Relaxed structures: P4/nmm CaHCl(001) on P63/mmc MoS2(0001)

3 cells of CaHCl(001) on 5 of MoS2(0001), with [110] along [1-100]; the film is strained by +2.1% and −1.7% in the plane and +0.0% along its normal. The learned potential PET-MAD placed the film on the substrate, for up to three pairs of terminations. DFT then relaxed up to 6 Å on each side of the interface, with the rest of the substrate held and the rest of the film rigid, and the same atoms of each slab alone.

The interface (18 Ca, 18 Cl, 18 H, 20 Mo and 40 S atoms), relaxed in r2SCAN+rVV10:
114
Lattice="0 5.4989 0 -7.9369 -2.7494 0 0 0 57.6" pbc="T T F"
S -6.351 -1.832 7.212
S -4.763 0.918 7.212
S -1.589 0.918 7.212
S -3.176 3.667 7.212
S -0.001 3.667 7.212
Mo -4.764 -0.916 8.767
Mo -6.352 1.833 8.767
Mo -3.177 1.833 8.767
Mo -0.002 1.833 8.767
Mo -1.59 4.583 8.767
S -6.352 -1.831 10.323
S -4.764 0.918 10.323
S -1.589 0.918 10.323
S -3.177 3.668 10.323
S -0.002 3.668 10.323
S -4.762 -0.916 13.372
S -6.349 1.833 13.372
S -3.175 1.833 13.372
S 0 1.833 13.372
S -1.587 4.582 13.372
Mo -6.349 -1.833 14.928
Mo -4.762 0.916 14.928
Mo -1.587 0.916 14.928
Mo -3.175 3.666 14.928
Mo 0 3.666 14.928
S -4.762 -0.916 16.484
S -6.349 1.833 16.484
S -3.175 1.833 16.484
S 0 1.833 16.484
S -1.587 4.582 16.484
S -6.349 -1.833 19.574
S -4.762 0.916 19.574
S -1.587 0.916 19.574
S -3.175 3.666 19.574
S 0 3.666 19.574
Mo -4.762 -0.916 21.129
Mo -6.349 1.833 21.129
Mo -3.175 1.833 21.129
Mo 0 1.833 21.129
Mo -1.587 4.582 21.129
S -6.349 -1.833 22.685
S -4.762 0.916 22.685
S -1.587 0.916 22.685
S -3.175 3.666 22.685
S 0 3.666 22.685
S -7.934 -0.907 25.73
S -4.763 -0.911 25.732
S -6.347 1.839 25.732
S -3.177 1.842 25.73
S -1.587 4.593 25.729
Mo -6.351 -1.828 27.288
Mo -4.761 0.921 27.288
Mo -1.587 0.931 27.28
Mo -3.175 3.675 27.284
Mo 0 3.675 27.284
S -4.763 -0.918 28.841
S -6.347 1.832 28.841
S -3.173 1.843 28.838
S -0.002 1.845 28.839
S -1.587 4.603 28.832
Cl -6.941 -2.236 31.983
Cl -4.298 0.519 31.983
Cl -1.651 3.227 31.98
Ca -6.942 0.505 33.1
Ca -1.651 0.508 33.096
Ca -4.297 3.254 33.099
H -5.618 -0.868 34.402
H -2.973 -0.869 34.397
H -5.62 1.882 34.403
H -2.974 1.88 34.405
H -0.328 1.88 34.404
H -0.33 4.629 34.398
Ca -6.943 -2.244 35.703
Ca -4.296 0.506 35.703
Ca -1.651 3.255 35.703
Cl -6.942 0.506 36.767
Cl -1.651 0.506 36.767
Cl -4.296 3.255 36.767
Cl -6.942 -2.244 38.811
Cl -4.296 0.506 38.811
Cl -1.651 3.255 38.811
Ca -6.942 0.506 39.871
Ca -1.651 0.506 39.871
Ca -4.296 3.255 39.871
H -5.619 -0.869 41.194
H -2.974 -0.869 41.194
H -5.619 1.881 41.194
H -2.974 1.881 41.194
H -0.328 1.881 41.194
H -0.328 4.63 41.194
Ca -6.942 -2.244 42.517
Ca -4.296 0.506 42.517
Ca -1.651 3.255 42.517
Cl -6.942 0.506 43.576
Cl -1.651 0.506 43.576
Cl -4.296 3.255 43.576
Cl -6.942 -2.244 45.621
Cl -4.296 0.506 45.621
Cl -1.651 3.255 45.621
Ca -6.949 0.507 46.681
Ca -1.657 0.507 46.681
Ca -4.303 3.256 46.681
H -5.622 -0.869 47.995
H -2.981 -0.868 47.995
H -5.627 1.881 47.995
H -2.977 1.881 47.995
H -0.335 1.881 47.995
H -0.331 4.63 47.995
Ca -6.945 -2.242 49.299
Ca -4.3 0.507 49.299
Ca -1.654 3.256 49.299
Cl -6.945 0.51 50.452
Cl -1.654 0.51 50.452
Cl -4.3 3.259 50.452

The strained slab of P4/nmm CaHCl(001) alone (18 Ca, 18 Cl and 18 H atoms), relaxed in r2SCAN+rVV10:
54
Lattice="0 5.4989 0 -7.9369 -2.7494 0 0 0 32" pbc="T T F"
Cl -6.941 -2.232 6.745
Cl -4.297 0.516 6.747
Cl -1.65 3.267 6.744
Ca -6.942 0.517 7.896
Ca -1.651 0.517 7.895
Ca -4.297 3.268 7.898
H -5.62 -0.862 9.2
H -2.975 -0.86 9.201
H -5.62 1.888 9.199
H -2.973 1.888 9.202
H -0.327 1.887 9.198
H -0.329 4.638 9.2
Ca -6.942 -2.236 10.509
Ca -4.295 0.514 10.512
Ca -1.649 3.264 10.513
Cl -6.94 0.51 11.571
Cl -1.649 0.51 11.571
Cl -4.294 3.259 11.571
Cl -6.94 -2.24 13.616
Cl -4.294 0.51 13.616
Cl -1.649 3.259 13.616
Ca -6.94 0.51 14.676
Ca -1.649 0.51 14.676
Ca -4.294 3.259 14.676
H -5.617 -0.865 15.998
H -2.971 -0.865 15.998
H -5.617 1.884 15.998
H -2.971 1.884 15.998
H -0.326 1.884 15.998
H -0.326 4.634 15.998
Ca -6.94 -2.24 17.321
Ca -4.294 0.51 17.321
Ca -1.649 3.259 17.321
Cl -6.94 0.51 18.381
Cl -1.649 0.51 18.381
Cl -4.294 3.259 18.381
Cl -6.94 -2.24 20.425
Cl -4.294 0.51 20.425
Cl -1.649 3.259 20.425
Ca -6.946 0.511 21.486
Ca -1.655 0.511 21.486
Ca -4.301 3.26 21.486
H -5.62 -0.865 22.799
H -2.979 -0.864 22.799
H -5.624 1.885 22.799
H -2.974 1.885 22.799
H -0.333 1.885 22.799
H -0.329 4.634 22.799
Ca -6.943 -2.239 24.103
Ca -4.297 0.511 24.103
Ca -1.652 3.26 24.103
Cl -6.943 0.514 25.256
Cl -1.652 0.514 25.256
Cl -4.297 3.263 25.256
